Relaxed surfaces of Ta7S12 (C2/m)

Miller indices refer to the conventional cell with roughly a = 5.8 Å, b = 10.0 Å, c = 12.8 Å, beta = 98.6°. A slab's termination, or an adsorbate's site, needn't be the most stable one. Unless it was free, the lattice is the bulk crystal's, which may come from another functional.

A (001) slab (24 S and 14 Ta atoms), relaxed in r2SCAN+rVV10:
38
Lattice="5.7308 0 0 -2.8654 4.9617 0 0 0 36.6517" pbc="T T F"
S 5.73 0 7.451
S 2.876 1.661 7.451
S 0.01 3.301 7.451
Ta 1.917 0 8.985
Ta -0.949 1.654 9.007
Ta 1.917 3.308 9.007
S 0.002 0 10.601
S 2.875 1.658 10.601
S 0.009 3.303 10.601
Ta 1.917 0 12.129
S 3.832 0 13.653
S 0.959 1.658 13.653
S -1.906 3.303 13.653
Ta -0.948 1.654 15.249
Ta 1.917 3.308 15.249
Ta 1.917 0 15.271
S 3.835 0 16.805
S 0.957 1.661 16.804
S 3.823 3.3 16.804
S 1.912 0 19.847
S -0.941 1.661 19.848
S 1.924 3.3 19.848
Ta 3.83 0 21.381
Ta 0.965 1.654 21.403
Ta -1.901 3.308 21.403
S 1.915 0 22.998
S -0.943 1.658 22.998
S 1.923 3.303 22.998
Ta 3.83 0 24.523
S 0.015 0 26.051
S 2.873 1.658 26.051
S 0.007 3.303 26.051
Ta 0.965 1.654 27.644
Ta -1.9 3.308 27.644
Ta 3.83 0 27.667
S 0.017 0 29.201
S 2.871 1.661 29.201
S 0.006 3.301 29.201
